Relaxed structures from a DFT study of CH2C(CH)OH adsorbed on Ni(111)

They can include metastable forms and reference structures, such as a clean host or a free molecule. Learned potentials proposed many of the starting structures, and made any amorphous part.

A slab (C3H4Ni64O, net moment 38.8 μB), relaxed in rev-vdW-DF2 with the first 32 atoms held:
72
Lattice="9.8909 0 0 -4.9455 8.5658 0 0 0 22.5" pbc="T T F"
Ni 0 0 6
Ni 2.473 0 6
Ni 4.946 0 6
Ni 7.418 0 6
Ni -1.236 2.141 6
Ni 1.236 2.141 6
Ni 3.709 2.141 6
Ni 6.182 2.141 6
Ni -2.473 4.283 6
Ni 0 4.283 6
Ni 2.473 4.283 6
Ni 4.946 4.283 6
Ni -3.709 6.424 6
Ni -1.236 6.424 6
Ni 1.236 6.424 6
Ni 3.709 6.424 6
Ni 0 1.428 8.019
Ni 2.473 1.428 8.019
Ni 4.946 1.428 8.019
Ni 7.418 1.428 8.019
Ni -1.236 3.569 8.019
Ni 1.236 3.569 8.019
Ni 3.709 3.569 8.019
Ni 6.182 3.569 8.019
Ni -2.473 5.71 8.019
Ni 0 5.71 8.019
Ni 2.473 5.71 8.019
Ni 4.946 5.71 8.019
Ni -3.709 7.852 8.019
Ni -1.236 7.852 8.019
Ni 1.236 7.852 8.019
Ni 3.709 7.852 8.019
Ni 1.245 0.704 10.022
Ni 3.716 0.727 10.048
Ni 6.187 0.706 10.024
Ni 8.657 0.706 10.026
Ni 0.008 2.853 10.023
Ni 2.487 2.852 10.033
Ni 4.95 2.86 10.047
Ni 7.423 2.85 10.021
Ni -1.226 4.998 10.02
Ni 1.257 4.989 10.043
Ni 3.715 4.999 10.04
Ni 6.183 4.989 10.037
Ni -2.476 7.128 10.04
Ni 0.007 7.136 10.027
Ni 2.488 7.127 10.043
Ni 4.95 7.127 10.037
Ni 0.003 0.026 12.014
Ni -1.228 2.135 12.026
Ni 1.215 2.114 12.005
Ni 6.221 2.104 12.014
Ni -2.422 4.264 12.005
Ni -0.006 4.279 12.019
Ni -1.222 6.421 12.027
Ni 1.237 6.428 12.02
Ni -2.463 8.562 12.02
Ni 0.006 8.561 12.029
Ni 2.477 8.558 12.029
Ni 3.711 2.136 12.102
Ni 5.011 4.243 12.08
Ni 2.437 4.253 12.059
Ni -3.683 6.425 12.083
Ni 3.71 6.453 12.114
C 4.857 5.765 13.482
C 3.52 3.634 13.735
H 2.532 4.171 13.896
C 4.656 4.48 14.078
H 5.544 6.424 14.07
H 3.495 2.686 14.299
O 5.464 3.988 15.061
H 6.305 4.486 15.063

A slab (C3H4Ni64O, net moment 38.5 μB), relaxed in rev-vdW-DF2 with the first 32 atoms held:
72
Lattice="9.8909 0 0 -4.9455 8.5658 0 0 0 22.5" pbc="T T F"
Ni 0 0 6
Ni 2.473 0 6
Ni 4.946 0 6
Ni 7.418 0 6
Ni -1.236 2.141 6
Ni 1.236 2.141 6
Ni 3.709 2.141 6
Ni 6.182 2.141 6
Ni -2.473 4.283 6
Ni 0 4.283 6
Ni 2.473 4.283 6
Ni 4.946 4.283 6
Ni -3.709 6.424 6
Ni -1.236 6.424 6
Ni 1.236 6.424 6
Ni 3.709 6.424 6
Ni 0 1.428 8.019
Ni 2.473 1.428 8.019
Ni 4.946 1.428 8.019
Ni 7.418 1.428 8.019
Ni -1.236 3.569 8.019
Ni 1.236 3.569 8.019
Ni 3.709 3.569 8.019
Ni 6.182 3.569 8.019
Ni -2.473 5.71 8.019
Ni 0 5.71 8.019
Ni 2.473 5.71 8.019
Ni 4.946 5.71 8.019
Ni -3.709 7.852 8.019
Ni -1.236 7.852 8.019
Ni 1.236 7.852 8.019
Ni 3.709 7.852 8.019
Ni 1.249 0.708 10.035
Ni 3.708 0.712 10.045
Ni 6.172 0.703 10.046
Ni 8.659 0.713 10.027
Ni 2.494 2.84 10.047
Ni 4.946 2.842 10.036
Ni 0.012 2.853 10.025
Ni 7.423 2.85 10.026
Ni -1.226 5.009 10.044
Ni 1.245 4.989 10.025
Ni 3.717 4.99 10.027
Ni 6.191 4.99 10.028
Ni -2.463 7.136 10.034
Ni 0.006 7.141 10.039
Ni 2.479 7.137 10.024
Ni 4.953 7.138 10.027
Ni -1.221 2.139 12.027
Ni 1.238 2.135 12.009
Ni 6.221 2.157 12.014
Ni -2.458 4.276 12.021
Ni 0.018 4.271 12.027
Ni 2.481 4.282 12.021
Ni 4.957 4.287 12.021
Ni 1.275 6.406 12.014
Ni 3.714 6.419 12.027
Ni 6.153 6.399 12.017
Ni 2.497 8.559 12.023
Ni 4.942 8.563 12.027
Ni 4.977 0.008 12.107
Ni 3.747 2.167 12.146
Ni -1.218 6.398 12.084
Ni -2.514 8.532 12.087
C -1.323 7.898 13.441
H -1.376 6.915 13.991
C 4.392 0.336 14.119
C 4.046 1.751 14.062
H 3.002 1.965 14.343
H 4.76 2.391 14.595
H 0.719 7.669 14.868
O 5.345 0.013 15.042

A slab (C3H4Ni64O, net moment 38.5 μB), relaxed in rev-vdW-DF2 with the first 32 atoms held:
72
Lattice="9.8909 0 0 -4.9455 8.5658 0 0 0 22.5" pbc="T T F"
Ni 0 0 6
Ni 2.473 0 6
Ni 4.946 0 6
Ni 7.418 0 6
Ni -1.236 2.141 6
Ni 1.236 2.141 6
Ni 3.709 2.141 6
Ni 6.182 2.141 6
Ni -2.473 4.283 6
Ni 0 4.283 6
Ni 2.473 4.283 6
Ni 4.946 4.283 6
Ni -3.709 6.424 6
Ni -1.236 6.424 6
Ni 1.236 6.424 6
Ni 3.709 6.424 6
Ni 0 1.428 8.019
Ni 2.473 1.428 8.019
Ni 4.946 1.428 8.019
Ni 7.418 1.428 8.019
Ni -1.236 3.569 8.019
Ni 1.236 3.569 8.019
Ni 3.709 3.569 8.019
Ni 6.182 3.569 8.019
Ni -2.473 5.71 8.019
Ni 0 5.71 8.019
Ni 2.473 5.71 8.019
Ni 4.946 5.71 8.019
Ni -3.709 7.852 8.019
Ni -1.236 7.852 8.019
Ni 1.236 7.852 8.019
Ni 3.709 7.852 8.019
Ni 1.242 0.709 10.027
Ni 3.722 0.711 10.025
Ni 6.204 0.698 10.047
Ni 8.656 0.701 10.036
Ni 0.01 2.849 10.028
Ni 4.955 2.847 10.024
Ni 7.427 2.848 10.027
Ni 2.485 2.867 10.044
Ni -1.228 4.996 10.027
Ni 1.247 4.994 10.034
Ni 3.716 4.999 10.039
Ni 6.19 4.995 10.024
Ni -2.467 7.137 10.027
Ni 0.014 7.132 10.035
Ni 2.473 7.136 10.045
Ni 4.937 7.127 10.046
Ni 0.041 0.016 12.014
Ni -1.223 2.146 12.021
Ni 1.253 2.135 12.021
Ni 3.729 2.129 12.027
Ni 6.192 2.14 12.021
Ni -2.466 4.278 12.027
Ni -0.027 4.258 12.018
Ni 4.986 4.264 12.013
Ni -3.682 6.417 12.023
Ni -1.237 6.422 12.027
Ni -2.455 8.563 12.027
Ni 0.004 8.558 12.01
Ni 7.459 0.025 12.145
Ni 2.493 4.256 12.084
Ni 1.199 6.391 12.089
Ni 3.745 6.43 12.106
C 2.392 5.756 13.441
H 2.335 4.773 13.991
C 3.172 6.753 14.118
C 2.842 8.171 14.057
H 1.8 8.397 14.341
H 8.51 0.239 14.586
H 4.433 5.508 14.866
O 4.124 6.421 15.039

A slab (C3H4Ni64O, net moment 38.7 μB), relaxed in rev-vdW-DF2 with the first 32 atoms held:
72
Lattice="9.8909 0 0 -4.9455 8.5658 0 0 0 22.5" pbc="T T F"
Ni 0 0 6
Ni 2.473 0 6
Ni 4.946 0 6
Ni 7.418 0 6
Ni -1.236 2.141 6
Ni 1.236 2.141 6
Ni 3.709 2.141 6
Ni 6.182 2.141 6
Ni -2.473 4.283 6
Ni 0 4.283 6
Ni 2.473 4.283 6
Ni 4.946 4.283 6
Ni -3.709 6.424 6
Ni -1.236 6.424 6
Ni 1.236 6.424 6
Ni 3.709 6.424 6
Ni 0 1.428 8.019
Ni 2.473 1.428 8.019
Ni 4.946 1.428 8.019
Ni 7.418 1.428 8.019
Ni -1.236 3.569 8.019
Ni 1.236 3.569 8.019
Ni 3.709 3.569 8.019
Ni 6.182 3.569 8.019
Ni -2.473 5.71 8.019
Ni 0 5.71 8.019
Ni 2.473 5.71 8.019
Ni 4.946 5.71 8.019
Ni -3.709 7.852 8.019
Ni -1.236 7.852 8.019
Ni 1.236 7.852 8.019
Ni 3.709 7.852 8.019
Ni 1.234 0.703 10.045
Ni 3.714 0.713 10.025
Ni 6.189 0.714 10.013
Ni 8.67 0.706 10.039
Ni 0.007 2.851 10.028
Ni 2.48 2.852 10.03
Ni 4.949 2.864 10.034
Ni 7.425 2.86 10.039
Ni -1.236 4.988 10.034
Ni 1.246 4.992 10.029
Ni 6.184 4.992 10.031
Ni -2.472 7.131 10.031
Ni 0.008 7.137 10.018
Ni 2.487 7.128 10.026
Ni 4.96 7.134 10.04
Ni 3.722 4.997 10.054
Ni 2.508 0.017 12.016
Ni 7.395 0.016 12.001
Ni -1.218 2.134 12.019
Ni 1.242 2.133 12.03
Ni 3.714 2.137 12.029
Ni 6.183 2.11 12.008
Ni 0.016 4.271 12.029
Ni 2.474 4.269 12.024
Ni -1.187 6.429 12.005
Ni 1.236 6.418 12.016
Ni 0.008 8.562 12.021
Ni 4.953 4.241 12.126
Ni -2.444 4.278 12.088
Ni -3.648 6.441 12.091
Ni 3.686 6.444 12.063
Ni 4.949 8.546 12.105
C 6.087 4.921 13.501
C 4.743 7.051 13.761
H 3.759 6.515 13.923
H 6.757 4.255 14.098
C 5.885 6.21 14.092
H 4.723 8.001 14.32
H -2.347 6.207 15.059
O -3.188 6.705 15.065

A slab (C3H4Ni64O, net moment 38.7 μB), relaxed in rev-vdW-DF2 with the first 32 atoms held:
72
Lattice="9.8909 0 0 -4.9455 8.5658 0 0 0 22.5" pbc="T T F"
Ni 0 0 6
Ni 2.473 0 6
Ni 4.946 0 6
Ni 7.418 0 6
Ni -1.236 2.141 6
Ni 1.236 2.141 6
Ni 3.709 2.141 6
Ni 6.182 2.141 6
Ni -2.473 4.283 6
Ni 0 4.283 6
Ni 2.473 4.283 6
Ni 4.946 4.283 6
Ni -3.709 6.424 6
Ni -1.236 6.424 6
Ni 1.236 6.424 6
Ni 3.709 6.424 6
Ni 0 1.428 8.019
Ni 2.473 1.428 8.019
Ni 4.946 1.428 8.019
Ni 7.418 1.428 8.019
Ni -1.236 3.569 8.019
Ni 1.236 3.569 8.019
Ni 3.709 3.569 8.019
Ni 6.182 3.569 8.019
Ni -2.473 5.71 8.019
Ni 0 5.71 8.019
Ni 2.473 5.71 8.019
Ni 4.946 5.71 8.019
Ni -3.709 7.852 8.019
Ni -1.236 7.852 8.019
Ni 1.236 7.852 8.019
Ni 3.709 7.852 8.019
Ni 1.239 0.71 10.025
Ni 3.713 0.708 10.018
Ni 6.19 0.708 10.029
Ni 8.661 0.709 10.03
Ni 0.007 2.863 10.045
Ni 2.478 2.858 10.031
Ni 4.953 2.859 10.034
Ni 7.425 2.852 10.028
Ni -1.222 4.987 10.039
Ni 1.247 4.987 10.04
Ni 3.714 4.998 10.031
Ni 6.18 4.989 10.039
Ni -2.47 7.132 10.013
Ni 0.015 7.132 10.025
Ni 4.939 7.131 10.034
Ni 2.478 7.127 10.054
Ni 4.95 0.005 12.015
Ni 7.43 0.006 12.024
Ni -1.227 2.142 12.031
Ni 1.238 2.103 12.016
Ni 3.728 2.096 12.005
Ni 6.199 2.134 12.029
Ni -2.458 4.271 12.019
Ni -3.682 6.44 12.008
Ni -1.263 6.438 12
Ni -4.94 8.564 12.029
Ni -2.467 8.561 12.021
Ni 2.489 4.222 12.089
Ni 0.018 4.291 12.107
Ni 4.963 4.261 12.088
Ni 1.206 6.436 12.062
Ni 3.747 6.439 12.127
C 3.72 5.115 13.501
C 1.202 5.222 13.761
H 1.178 6.342 13.923
C 2.501 4.648 14.09
H 4.631 4.864 14.096
H 0.368 4.767 14.321
H 3.324 3.202 15.05
O 2.477 3.69 15.061
